Relaxed structures from a DFT study of an adlayer of atomic N on Sc/Si-terminated ScSi(010) (axes c < a < b)

They can include metastable forms and reference structures, such as a clean host or a free molecule. Learned potentials proposed many of the starting structures, and made any amorphous part.

A slab (NSc32Si32), relaxed in rev-vdW-DF2 with the first 32 atoms held:
65
Lattice="10.8048 0 0 -0.896 10.7675 0 0 0 22.5" pbc="T T F"
Sc 0.619 0.673 6
Sc 6.022 0.673 6
Sc 3.096 3.365 6
Sc 8.499 3.365 6
Sc 0.171 6.057 6
Sc 5.574 6.057 6
Sc 2.648 8.749 6
Sc 8.051 8.749 6
Si 3.321 0.673 6.562
Si 8.723 0.673 6.562
Si 0.395 3.365 6.562
Si 5.798 3.365 6.562
Si 2.873 6.057 6.562
Si 8.275 6.057 6.562
Si -0.053 8.749 6.562
Si 5.35 8.749 6.562
Si 4.559 2.019 8.182
Si 9.961 2.019 8.182
Si 1.634 4.711 8.182
Si 7.036 4.711 8.182
Si 4.111 7.403 8.182
Si 9.514 7.403 8.182
Si 1.186 10.095 8.182
Si 6.588 10.095 8.182
Sc 1.858 2.019 8.744
Sc 7.26 2.019 8.744
Sc 4.335 4.711 8.744
Sc 9.738 4.711 8.744
Sc 1.41 7.403 8.744
Sc 6.812 7.403 8.744
Sc 3.887 10.095 8.744
Sc 9.289 10.095 8.744
Sc 7.029 4.716 10.928
Sc 4.118 7.396 10.928
Sc 9.508 7.41 10.928
Sc 6.595 10.088 10.928
Sc 4.532 2.027 10.978
Sc 9.988 2.012 10.977
Sc 1.644 4.686 10.977
Sc 1.176 10.12 10.977
Si 1.858 2.018 11.412
Si 7.26 2.018 11.493
Si 4.334 4.71 11.488
Si 9.732 4.716 11.521
Si 1.41 7.403 11.492
Si 6.812 7.402 11.47
Si 3.892 10.09 11.521
Si 9.291 10.097 11.489
Si 5.57 6.052 13.131
Si 8.055 8.753 13.129
Si 6.064 0.666 13.158
Si 8.457 3.371 13.158
Si 0.161 6.098 13.158
Si 2.659 8.708 13.158
Si 0.701 0.762 13.314
Si 3.014 3.276 13.314
Sc 8.79 0.675 13.576
Sc 5.732 3.362 13.576
Sc 2.875 5.99 13.575
Sc 8.254 6.076 13.574
Sc 5.37 8.729 13.576
Sc -0.057 8.816 13.577
Sc 3.346 0.649 13.683
Sc 0.368 3.39 13.682
N 1.859 2.02 14.246

A slab (NSc32Si32), relaxed in rev-vdW-DF2 with the first 32 atoms held:
65
Lattice="10.8048 0 0 -0.896 10.7675 0 0 0 22.5" pbc="T T F"
Sc 0.619 0.673 6
Sc 6.022 0.673 6
Sc 3.096 3.365 6
Sc 8.499 3.365 6
Sc 0.171 6.057 6
Sc 5.574 6.057 6
Sc 2.648 8.749 6
Sc 8.051 8.749 6
Si 3.321 0.673 6.562
Si 8.723 0.673 6.562
Si 0.395 3.365 6.562
Si 5.798 3.365 6.562
Si 2.873 6.057 6.562
Si 8.275 6.057 6.562
Si -0.053 8.749 6.562
Si 5.35 8.749 6.562
Si 4.559 2.019 8.182
Si 9.961 2.019 8.182
Si 1.634 4.711 8.182
Si 7.036 4.711 8.182
Si 4.111 7.403 8.182
Si 9.514 7.403 8.182
Si 1.186 10.095 8.182
Si 6.588 10.095 8.182
Sc 1.858 2.019 8.744
Sc 7.26 2.019 8.744
Sc 4.335 4.711 8.744
Sc 9.738 4.711 8.744
Sc 1.41 7.403 8.744
Sc 6.812 7.403 8.744
Sc 3.887 10.095 8.744
Sc 9.289 10.095 8.744
Sc 4.566 2.046 10.935
Sc 9.969 1.986 10.939
Sc 1.617 4.703 10.939
Sc 7.003 4.716 10.939
Sc 9.507 7.385 10.939
Sc 6.615 10.104 10.935
Sc 4.091 7.432 10.981
Sc 1.217 10.077 10.981
Si 9.708 4.679 11.45
Si 1.411 7.404 11.44
Si 3.925 10.136 11.444
Si 1.864 2.011 11.507
Si 7.267 2.026 11.489
Si 4.306 4.738 11.537
Si 6.804 7.409 11.508
Si 9.319 10.068 11.537
Si 6.034 0.686 13.134
Si 8.496 3.361 13.145
Si 0.104 5.983 13.051
Si 0.637 0.651 13.184
Si 3.087 3.381 13.174
Si 5.551 6.072 13.184
Si 8.068 8.74 13.174
Si 2.706 8.812 13.238
Sc 3.347 0.689 13.584
Sc 8.72 0.688 13.582
Sc 0.385 3.357 13.573
Sc 5.813 3.363 13.582
Sc 8.267 6.046 13.573
Sc 5.364 8.776 13.584
Sc 2.748 6.189 13.72
Sc 0.091 8.635 13.721
N 1.81 7.838 14.492

A slab (N4Sc32Si32), relaxed in rev-vdW-DF2 with the first 32 atoms held:
68
Lattice="10.8048 0 0 -0.896 10.7675 0 0 0 22.5" pbc="T T F"
Sc 0.619 0.673 6
Sc 6.022 0.673 6
Sc 3.096 3.365 6
Sc 8.499 3.365 6
Sc 0.171 6.057 6
Sc 5.574 6.057 6
Sc 2.648 8.749 6
Sc 8.051 8.749 6
Si 3.321 0.673 6.562
Si 8.723 0.673 6.562
Si 0.395 3.365 6.562
Si 5.798 3.365 6.562
Si 2.873 6.057 6.562
Si 8.275 6.057 6.562
Si -0.053 8.749 6.562
Si 5.35 8.749 6.562
Si 4.559 2.019 8.182
Si 9.961 2.019 8.182
Si 1.634 4.711 8.182
Si 7.036 4.711 8.182
Si 4.111 7.403 8.182
Si 9.514 7.403 8.182
Si 1.186 10.095 8.182
Si 6.588 10.095 8.182
Sc 1.858 2.019 8.744
Sc 7.26 2.019 8.744
Sc 4.335 4.711 8.744
Sc 9.738 4.711 8.744
Sc 1.41 7.403 8.744
Sc 6.812 7.403 8.744
Sc 3.887 10.095 8.744
Sc 9.289 10.095 8.744
Sc 4.611 1.971 10.875
Sc 10.011 2.064 10.936
Sc 1.595 4.746 10.922
Sc 7.015 4.668 10.934
Sc 4.07 7.349 10.936
Sc 1.227 10.12 10.934
Sc 6.682 10.008 11.038
Sc 9.418 7.491 11.066
Si 1.92 2.073 11.387
Si 4.286 4.644 11.387
Si 7.309 1.996 11.543
Si 9.706 4.774 11.526
Si 6.747 7.325 11.477
Si 1.344 7.429 11.526
Si 3.914 10.048 11.543
Si 9.362 10.166 11.477
Si 0.84 0.808 13.009
Si 3.099 3.362 13.042
Si 5.458 5.826 13.009
Si 6.239 0.473 13.116
Si 8.527 3.386 13.175
Si 0.098 6.124 13.201
Si 2.63 8.719 13.175
N 6.621 10.065 13.468
Sc 0.447 3.41 13.557
Sc 2.832 6.002 13.557
Sc 3.53 0.729 13.681
Sc 5.76 3.152 13.681
Sc 8.072 6.129 13.719
Sc -0.141 8.945 13.719
Sc 9.115 0.711 13.843
Sc 5.345 8.354 13.843
Si 7.942 8.849 13.891
N 5.396 1.249 14.395
N 7.068 7.617 14.696
N 9.097 9.822 14.696

A slab (N4Sc32Si32), relaxed in rev-vdW-DF2 with the first 32 atoms held:
68
Lattice="10.8048 0 0 -0.896 10.7675 0 0 0 22.5" pbc="T T F"
Sc 0.619 0.673 6
Sc 6.022 0.673 6
Sc 3.096 3.365 6
Sc 8.499 3.365 6
Sc 0.171 6.057 6
Sc 5.574 6.057 6
Sc 2.648 8.749 6
Sc 8.051 8.749 6
Si 3.321 0.673 6.562
Si 8.723 0.673 6.562
Si 0.395 3.365 6.562
Si 5.798 3.365 6.562
Si 2.873 6.057 6.562
Si 8.275 6.057 6.562
Si -0.053 8.749 6.562
Si 5.35 8.749 6.562
Si 4.559 2.019 8.182
Si 9.961 2.019 8.182
Si 1.634 4.711 8.182
Si 7.036 4.711 8.182
Si 4.111 7.403 8.182
Si 9.514 7.403 8.182
Si 1.186 10.095 8.182
Si 6.588 10.095 8.182
Sc 1.858 2.019 8.744
Sc 7.26 2.019 8.744
Sc 4.335 4.711 8.744
Sc 9.738 4.711 8.744
Sc 1.41 7.403 8.744
Sc 6.812 7.403 8.744
Sc 3.887 10.095 8.744
Sc 9.289 10.095 8.744
Sc 4.603 1.978 10.874
Sc 10.005 2.078 10.921
Sc 7.001 4.646 10.929
Sc 1.572 4.768 10.921
Sc 4.056 7.354 10.92
Sc 1.248 10.136 10.928
Sc 9.442 7.469 10.986
Sc 6.694 9.998 11.073
Si 1.922 2.09 11.366
Si 4.27 4.641 11.367
Si 9.688 4.774 11.531
Si 6.77 7.33 11.5
Si 1.343 7.446 11.531
Si 9.359 10.143 11.5
Si 7.303 1.965 11.604
Si 3.944 10.056 11.603
Si 0.839 0.83 12.975
Si 3.073 3.387 13.029
Si 5.435 5.825 12.976
Si 6.233 0.478 13.246
Si 8.508 3.42 13.202
Si 0.037 6.181 13.203
Si 2.594 8.735 13.202
Sc 0.427 3.44 13.548
Sc 2.8 6.019 13.548
Sc 3.498 0.755 13.691
Sc 5.731 3.181 13.691
Sc 8.013 6.186 13.734
Sc -0.202 8.999 13.734
Sc 9.151 0.74 13.758
Sc 5.317 8.318 13.756
N 6.573 10.108 13.78
N 5.324 1.315 14.433
Si 7.732 9.041 14.575
N 7.016 7.587 14.882
N 9.122 9.877 14.883

A slab (N4Sc32Si32), relaxed in rev-vdW-DF2 with the first 32 atoms held:
68
Lattice="10.8048 0 0 -0.896 10.7675 0 0 0 22.5" pbc="T T F"
Sc 0.619 0.673 6
Sc 6.022 0.673 6
Sc 3.096 3.365 6
Sc 8.499 3.365 6
Sc 0.171 6.057 6
Sc 5.574 6.057 6
Sc 2.648 8.749 6
Sc 8.051 8.749 6
Si 3.321 0.673 6.562
Si 8.723 0.673 6.562
Si 0.395 3.365 6.562
Si 5.798 3.365 6.562
Si 2.873 6.057 6.562
Si 8.275 6.057 6.562
Si -0.053 8.749 6.562
Si 5.35 8.749 6.562
Si 4.559 2.019 8.182
Si 9.961 2.019 8.182
Si 1.634 4.711 8.182
Si 7.036 4.711 8.182
Si 4.111 7.403 8.182
Si 9.514 7.403 8.182
Si 1.186 10.095 8.182
Si 6.588 10.095 8.182
Sc 1.858 2.019 8.744
Sc 7.26 2.019 8.744
Sc 4.335 4.711 8.744
Sc 9.738 4.711 8.744
Sc 1.41 7.403 8.744
Sc 6.812 7.403 8.744
Sc 3.887 10.095 8.744
Sc 9.289 10.095 8.744
Sc 9.965 2.048 10.924
Sc 9.504 7.375 10.949
Sc 1.215 10.101 10.924
Sc 6.561 10.084 10.949
Sc 4.575 2.026 11.029
Sc 1.64 4.728 11.03
Sc 7.02 4.678 11.019
Sc 4.079 7.384 11.019
Si 4.327 4.702 11.309
Si 9.303 10.11 11.335
Si 1.871 2.033 11.414
Si 6.757 7.343 11.395
Si 7.292 1.985 11.591
Si 9.732 4.7 11.576
Si 1.373 7.431 11.591
Si 3.877 10.089 11.576
Si 8.058 8.757 12.816
Si 0.608 0.661 12.915
Si 6.047 0.602 13.23
Si 8.567 3.33 13.241
Si 3.244 3.526 13.179
Si 5.426 5.897 13.175
Si 0.097 6.077 13.23
Si 2.608 8.814 13.241
Sc 8.834 0.449 13.732
Sc 3.203 0.889 13.739
Sc 0.62 3.266 13.739
Sc 5.849 3.305 13.722
Sc 2.807 6.103 13.722
Sc 8.066 6.133 13.717
Sc 5.442 8.548 13.717
Sc -0.286 8.842 13.732
N 4.342 4.719 14.15
N 6.3 6.847 14.418
N 8.615 9.363 14.398
N 2.398 2.607 14.467

A slab (N6Sc32Si32), relaxed in rev-vdW-DF2 with the first 32 atoms held:
70
Lattice="10.8048 0 0 -0.896 10.7675 0 0 0 22.5" pbc="T T F"
Sc 0.619 0.673 6
Sc 6.022 0.673 6
Sc 3.096 3.365 6
Sc 8.499 3.365 6
Sc 0.171 6.057 6
Sc 5.574 6.057 6
Sc 2.648 8.749 6
Sc 8.051 8.749 6
Si 3.321 0.673 6.562
Si 8.723 0.673 6.562
Si 0.395 3.365 6.562
Si 5.798 3.365 6.562
Si 2.873 6.057 6.562
Si 8.275 6.057 6.562
Si -0.053 8.749 6.562
Si 5.35 8.749 6.562
Si 4.559 2.019 8.182
Si 9.961 2.019 8.182
Si 1.634 4.711 8.182
Si 7.036 4.711 8.182
Si 4.111 7.403 8.182
Si 9.514 7.403 8.182
Si 1.186 10.095 8.182
Si 6.588 10.095 8.182
Sc 1.858 2.019 8.744
Sc 7.26 2.019 8.744
Sc 4.335 4.711 8.744
Sc 9.738 4.711 8.744
Sc 1.41 7.403 8.744
Sc 6.812 7.403 8.744
Sc 3.887 10.095 8.744
Sc 9.289 10.095 8.744
Sc 4.579 1.982 10.922
Sc 10.031 2.043 10.948
Sc 6.99 4.688 10.93
Sc 4.076 7.36 10.919
Sc 1.587 4.737 10.954
Sc 9.44 7.485 11.019
Sc 1.233 10.162 10.979
Sc 6.709 10.022 11.079
Si 1.919 2.097 11.271
Si 4.268 4.649 11.386
Si 6.76 7.342 11.475
Si 1.354 7.437 11.517
Si 9.364 10.139 11.451
Si 7.311 2 11.557
Si 9.713 4.742 11.572
Si 3.931 10.054 11.598
Si 0.932 0.934 13.03
Si 5.434 5.879 12.962
Si 2.974 3.294 13.128
Si 6.265 0.511 13.165
Si 8.382 3.467 13.176
Si 0.084 6.189 13.191
Si 2.628 8.706 13.185
N 6.654 10.135 13.544
Sc 2.828 5.98 13.569
Sc 5.636 3.228 13.713
Sc -0.161 9.034 13.717
Sc 8.028 6.229 13.752
Sc 5.341 8.398 13.802
Sc 3.526 0.718 13.865
Sc 0.32 3.425 13.876
Sc 9.227 0.826 13.962
Si 7.908 8.974 14.106
N 1.943 2.079 14.189
N 5.428 1.316 14.419
N 9.285 2.807 14.511
N 7.04 7.677 14.763
N 9.161 9.852 14.816

A slab (N6Sc32Si32), relaxed in rev-vdW-DF2 with the first 32 atoms held:
70
Lattice="10.8048 0 0 -0.896 10.7675 0 0 0 22.5" pbc="T T F"
Sc 0.619 0.673 6
Sc 6.022 0.673 6
Sc 3.096 3.365 6
Sc 8.499 3.365 6
Sc 0.171 6.057 6
Sc 5.574 6.057 6
Sc 2.648 8.749 6
Sc 8.051 8.749 6
Si 3.321 0.673 6.562
Si 8.723 0.673 6.562
Si 0.395 3.365 6.562
Si 5.798 3.365 6.562
Si 2.873 6.057 6.562
Si 8.275 6.057 6.562
Si -0.053 8.749 6.562
Si 5.35 8.749 6.562
Si 4.559 2.019 8.182
Si 9.961 2.019 8.182
Si 1.634 4.711 8.182
Si 7.036 4.711 8.182
Si 4.111 7.403 8.182
Si 9.514 7.403 8.182
Si 1.186 10.095 8.182
Si 6.588 10.095 8.182
Sc 1.858 2.019 8.744
Sc 7.26 2.019 8.744
Sc 4.335 4.711 8.744
Sc 9.738 4.711 8.744
Sc 1.41 7.403 8.744
Sc 6.812 7.403 8.744
Sc 3.887 10.095 8.744
Sc 9.289 10.095 8.744
Sc 4.565 1.929 10.893
Sc 9.948 2.066 10.929
Sc 1.595 4.739 10.893
Sc 7.069 4.702 10.908
Sc 4.138 7.369 10.896
Sc 1.154 10.112 10.935
Sc 6.584 10.087 10.997
Sc 9.531 7.466 11.077
Si 1.857 2.038 11.399
Si 4.277 4.582 11.363
Si 6.833 7.408 11.427
Si 7.249 2.031 11.537
Si 9.756 4.724 11.512
Si 9.265 10.146 11.516
Si 1.491 7.435 11.586
Si 3.828 10.018 11.603
Si 5.526 5.913 12.734
Si 0.633 0.856 13.031
Si 3.107 3.306 12.986
Si 6.123 0.499 13.123
Si 0.143 6.146 13.138
Si 8.471 3.478 13.178
Si 2.761 8.581 13.37
Si 7.938 8.951 13.416
N 9.705 7.274 13.541
N 6.486 10.109 13.585
Sc 8.865 0.871 13.668
Sc 5.72 3.235 13.73
Sc 0.486 3.519 13.696
Sc 3.361 0.661 13.823
Sc 2.905 5.86 13.771
Sc 7.93 6.168 13.803
Sc -0.071 9.089 13.819
Sc 5.405 8.231 13.892
N 5.294 1.327 14.365
N 1.021 5.358 14.39
N 5.813 6.229 14.435
N 1.814 9.575 14.431

A slab (N6Sc32Si32), relaxed in rev-vdW-DF2 with the first 32 atoms held:
70
Lattice="10.8048 0 0 -0.896 10.7675 0 0 0 22.5" pbc="T T F"
Sc 0.619 0.673 6
Sc 6.022 0.673 6
Sc 3.096 3.365 6
Sc 8.499 3.365 6
Sc 0.171 6.057 6
Sc 5.574 6.057 6
Sc 2.648 8.749 6
Sc 8.051 8.749 6
Si 3.321 0.673 6.562
Si 8.723 0.673 6.562
Si 0.395 3.365 6.562
Si 5.798 3.365 6.562
Si 2.873 6.057 6.562
Si 8.275 6.057 6.562
Si -0.053 8.749 6.562
Si 5.35 8.749 6.562
Si 4.559 2.019 8.182
Si 9.961 2.019 8.182
Si 1.634 4.711 8.182
Si 7.036 4.711 8.182
Si 4.111 7.403 8.182
Si 9.514 7.403 8.182
Si 1.186 10.095 8.182
Si 6.588 10.095 8.182
Sc 1.858 2.019 8.744
Sc 7.26 2.019 8.744
Sc 4.335 4.711 8.744
Sc 9.738 4.711 8.744
Sc 1.41 7.403 8.744
Sc 6.812 7.403 8.744
Sc 3.887 10.095 8.744
Sc 9.289 10.095 8.744
Sc 9.962 2.019 10.945
Sc 9.514 7.403 10.945
Sc 1.668 4.679 11.014
Sc 7.003 4.743 11.014
Sc 1.22 10.062 11.014
Sc 6.554 10.127 11.014
Sc 4.559 2.019 11.087
Sc 4.111 7.403 11.087
Si 4.335 4.711 11.34
Si 3.887 10.095 11.34
Si 9.738 4.711 11.446
Si 9.289 10.095 11.446
Si 1.845 1.985 11.476
Si 7.273 2.052 11.476
Si 1.398 7.37 11.476
Si 6.825 7.436 11.476
Si 0.525 0.584 13.077
Si 8.594 3.453 13.077
Si 0.077 5.968 13.077
Si 8.145 8.837 13.077
Si 5.843 0.475 13.279
Si 3.276 3.563 13.28
Si 5.395 5.858 13.281
Si 2.828 8.946 13.279
Sc 8.514 0.781 13.752
Sc 3.176 0.859 13.827
Sc 5.945 3.176 13.828
Sc 0.605 3.256 13.753
Sc 2.727 6.244 13.827
Sc 8.065 6.166 13.752
Sc 0.156 8.64 13.752
Sc 5.496 8.561 13.828
N 4.335 4.711 14.217
N 3.886 10.096 14.216
N 6.762 1.399 14.492
N 2.357 2.638 14.491
N 6.313 6.784 14.492
N 1.908 8.022 14.492

A slab (N8Sc32Si32), relaxed in rev-vdW-DF2 with the first 32 atoms held:
72
Lattice="10.8048 0 0 -0.896 10.7675 0 0 0 22.5" pbc="T T F"
Sc 0.619 0.673 6
Sc 6.022 0.673 6
Sc 3.096 3.365 6
Sc 8.499 3.365 6
Sc 0.171 6.057 6
Sc 5.574 6.057 6
Sc 2.648 8.749 6
Sc 8.051 8.749 6
Si 3.321 0.673 6.562
Si 8.723 0.673 6.562
Si 0.395 3.365 6.562
Si 5.798 3.365 6.562
Si 2.873 6.057 6.562
Si 8.275 6.057 6.562
Si -0.053 8.749 6.562
Si 5.35 8.749 6.562
Si 4.559 2.019 8.182
Si 9.961 2.019 8.182
Si 1.634 4.711 8.182
Si 7.036 4.711 8.182
Si 4.111 7.403 8.182
Si 9.514 7.403 8.182
Si 1.186 10.095 8.182
Si 6.588 10.095 8.182
Sc 1.858 2.019 8.744
Sc 7.26 2.019 8.744
Sc 4.335 4.711 8.744
Sc 9.738 4.711 8.744
Sc 1.41 7.403 8.744
Sc 6.812 7.403 8.744
Sc 3.887 10.095 8.744
Sc 9.289 10.095 8.744
Sc 4.589 1.994 10.861
Sc 9.96 2.023 10.884
Sc 1.609 4.734 10.919
Sc 7.12 4.665 10.869
Sc 1.153 10.097 10.902
Sc 6.57 10.074 11.008
Sc 4.126 7.392 11.097
Sc 9.503 7.42 11.056
Si 1.875 2.038 11.355
Si 4.275 4.645 11.395
Si 1.383 7.419 11.442
Si 6.814 7.405 11.471
Si 9.262 10.107 11.493
Si 3.822 10.159 11.518
Si 7.293 2.017 11.639
Si 9.765 4.644 11.597
Si 5.715 5.769 12.757
Si 0.677 0.808 12.925
Si 3.137 3.238 12.956
Si 0.21 6.128 13.13
Si 2.55 8.794 13.094
Si 6.146 0.449 13.166
Si 8.407 3.506 13.339
Si 7.934 8.948 13.376
N 9.774 7.248 13.536
N 3.687 7.615 13.492
N 6.499 10.066 13.643
Sc 3.372 0.69 13.837
Sc 8.998 0.876 13.783
Sc 5.714 3.209 13.803
Sc 0.427 3.395 13.828
Sc 8.05 6.13 13.847
Sc -0.13 9.1 13.846
Sc 3.016 5.722 13.851
Sc 5.52 8.076 14.099
N 5.308 1.28 14.399
N 1.079 5.322 14.351
N 1.785 9.585 14.393
N 9.417 2.709 14.523
N 5.926 6.033 14.469

A slab (N8Sc32Si32), relaxed in rev-vdW-DF2 with the first 32 atoms held:
72
Lattice="10.8048 0 0 -0.896 10.7675 0 0 0 22.5" pbc="T T F"
Sc 0.619 0.673 6
Sc 6.022 0.673 6
Sc 3.096 3.365 6
Sc 8.499 3.365 6
Sc 0.171 6.057 6
Sc 5.574 6.057 6
Sc 2.648 8.749 6
Sc 8.051 8.749 6
Si 3.321 0.673 6.562
Si 8.723 0.673 6.562
Si 0.395 3.365 6.562
Si 5.798 3.365 6.562
Si 2.873 6.057 6.562
Si 8.275 6.057 6.562
Si -0.053 8.749 6.562
Si 5.35 8.749 6.562
Si 4.559 2.019 8.182
Si 9.961 2.019 8.182
Si 1.634 4.711 8.182
Si 7.036 4.711 8.182
Si 4.111 7.403 8.182
Si 9.514 7.403 8.182
Si 1.186 10.095 8.182
Si 6.588 10.095 8.182
Sc 1.858 2.019 8.744
Sc 7.26 2.019 8.744
Sc 4.335 4.711 8.744
Sc 9.738 4.711 8.744
Sc 1.41 7.403 8.744
Sc 6.812 7.403 8.744
Sc 3.887 10.095 8.744
Sc 9.289 10.095 8.744
Sc 4.579 2.011 10.906
Sc 9.964 2.019 10.878
Sc 1.641 4.694 10.917
Sc 7.077 4.696 10.908
Sc 4.077 7.413 10.903
Sc 9.52 7.4 10.899
Sc 1.169 10.051 10.888
Sc 6.577 10.09 10.924
Si 1.805 1.971 11.349
Si 1.355 7.395 11.4
Si 4.368 4.741 11.47
Si 9.27 10.092 11.514
Si 7.277 2.007 11.629
Si 9.749 4.708 11.556
Si 6.813 7.381 11.641
Si 3.863 10.107 11.559
Si 3.079 3.229 12.785
Si 0.725 0.695 13.029
Si 2.632 8.574 12.981
Si 0.321 6.039 13.108
Si 6.21 0.468 13.195
Si 8.318 3.558 13.179
Si 5.814 5.771 13.161
Si 7.909 8.958 13.178
Sc 0.38 3.352 13.729
N 6.598 10.075 13.718
Sc 9.009 0.933 13.784
N 7.03 4.627 13.774
Sc 8.556 6.334 13.838
Sc 5.13 8.403 13.842
Sc -0.003 8.803 13.756
Sc 3.365 0.443 13.89
Sc 3.083 5.71 13.9
Sc 5.267 3.117 14.174
N 9.288 2.845 14.404
N 4.929 6.487 14.444
N 8.837 8.246 14.428
N 1.977 9.29 14.438
N 5.291 1.111 14.478
N 3.227 3.695 14.473

A slab (N8Sc32Si32), relaxed in rev-vdW-DF2 with the first 32 atoms held:
72
Lattice="10.8048 0 0 -0.896 10.7675 0 0 0 22.5" pbc="T T F"
Sc 0.619 0.673 6
Sc 6.022 0.673 6
Sc 3.096 3.365 6
Sc 8.499 3.365 6
Sc 0.171 6.057 6
Sc 5.574 6.057 6
Sc 2.648 8.749 6
Sc 8.051 8.749 6
Si 3.321 0.673 6.562
Si 8.723 0.673 6.562
Si 0.395 3.365 6.562
Si 5.798 3.365 6.562
Si 2.873 6.057 6.562
Si 8.275 6.057 6.562
Si -0.053 8.749 6.562
Si 5.35 8.749 6.562
Si 4.559 2.019 8.182
Si 9.961 2.019 8.182
Si 1.634 4.711 8.182
Si 7.036 4.711 8.182
Si 4.111 7.403 8.182
Si 9.514 7.403 8.182
Si 1.186 10.095 8.182
Si 6.588 10.095 8.182
Sc 1.858 2.019 8.744
Sc 7.26 2.019 8.744
Sc 4.335 4.711 8.744
Sc 9.738 4.711 8.744
Sc 1.41 7.403 8.744
Sc 6.812 7.403 8.744
Sc 3.887 10.095 8.744
Sc 9.289 10.095 8.744
Sc 7.034 4.722 10.919
Sc 4.065 7.396 10.922
Sc 9.555 7.402 10.937
Sc 6.675 10.134 10.944
Sc 4.509 1.976 10.98
Sc 1.629 4.623 11.031
Sc 9.981 1.999 11.094
Sc 1.236 10.059 11.095
Si 6.812 7.434 11.334
Si 1.8 1.943 11.385
Si 7.181 2.102 11.425
Si 4.289 4.648 11.396
Si 9.708 4.788 11.538
Si 1.42 7.322 11.541
Si 3.985 10.072 11.543
Si 9.324 10.065 11.481
Si 5.546 6.076 12.767
Si 8.046 8.63 12.934
Si 6.32 0.604 13.003
Si 8.452 3.374 13.084
Si 3.127 3.118 13.17
Si 0.176 6.042 13.206
Si 2.715 8.688 13.235
N 9.718 2.241 13.41
N 1.458 9.989 13.399
Si 1.201 0.583 13.51
Sc 5.408 8.54 13.724
Sc 0.54 3.353 13.834
Sc 3.003 5.848 13.755
Sc -0.217 8.736 13.848
Sc 9.057 0.393 13.942
Sc 7.861 6.031 13.963
Sc 3.853 0.688 14.088
Sc 5.728 3.329 14.063
N 2.057 1.943 14.266
N 7.668 4.062 14.421
N 3.83 4.153 14.438
N 5.917 6.683 14.385
N 5.783 1.213 14.531
N -0.848 10.576 14.54

A slab (N8Sc32Si32), relaxed in rev-vdW-DF2 with the first 32 atoms held:
72
Lattice="10.8048 0 0 -0.896 10.7675 0 0 0 22.5" pbc="T T F"
Sc 0.619 0.673 6
Sc 6.022 0.673 6
Sc 3.096 3.365 6
Sc 8.499 3.365 6
Sc 0.171 6.057 6
Sc 5.574 6.057 6
Sc 2.648 8.749 6
Sc 8.051 8.749 6
Si 3.321 0.673 6.562
Si 8.723 0.673 6.562
Si 0.395 3.365 6.562
Si 5.798 3.365 6.562
Si 2.873 6.057 6.562
Si 8.275 6.057 6.562
Si -0.053 8.749 6.562
Si 5.35 8.749 6.562
Si 4.559 2.019 8.182
Si 9.961 2.019 8.182
Si 1.634 4.711 8.182
Si 7.036 4.711 8.182
Si 4.111 7.403 8.182
Si 9.514 7.403 8.182
Si 1.186 10.095 8.182
Si 6.588 10.095 8.182
Sc 1.858 2.019 8.744
Sc 7.26 2.019 8.744
Sc 4.335 4.711 8.744
Sc 9.738 4.711 8.744
Sc 1.41 7.403 8.744
Sc 6.812 7.403 8.744
Sc 3.887 10.095 8.744
Sc 9.289 10.095 8.744
Sc 4.57 1.954 10.856
Sc 9.892 2.026 10.917
Sc 7.164 4.628 10.892
Sc 1.636 4.764 10.914
Sc 1.135 10.091 10.937
Sc 6.56 10.033 11.001
Sc 4.131 7.373 11.135
Sc 9.508 7.438 11.062
Si 4.362 4.667 11.33
Si 1.775 1.988 11.362
Si 9.804 4.67 11.548
Si 1.403 7.449 11.45
Si 6.823 7.355 11.479
Si 3.813 10.1 11.506
Si 9.249 10.117 11.499
Si 7.232 1.98 11.584
Si 3.14 3.269 12.674
Si 5.769 5.703 12.805
Si 0.578 0.863 13.031
Si 6.109 0.381 13.118
Si 0.279 6.141 13.119
Si 8.528 3.379 13.178
Si 2.624 8.762 13.162
Si 7.946 8.88 13.357
N 9.802 7.244 13.484
N 6.471 9.977 13.568
Sc 8.834 0.787 13.695
N 3.657 7.512 13.656
Sc 0.63 3.492 13.755
Sc 8.143 6.024 13.822
Sc -0.118 9.107 13.827
Sc 5.525 3.132 13.94
Sc 3.341 0.88 13.993
Sc 3.055 5.521 14.107
Sc 5.536 7.992 14.136
N 1.791 9.677 14.329
N 5.353 1.15 14.427
N 3.395 3.347 14.403
N 1.052 5.373 14.435
N 6.051 5.992 14.501
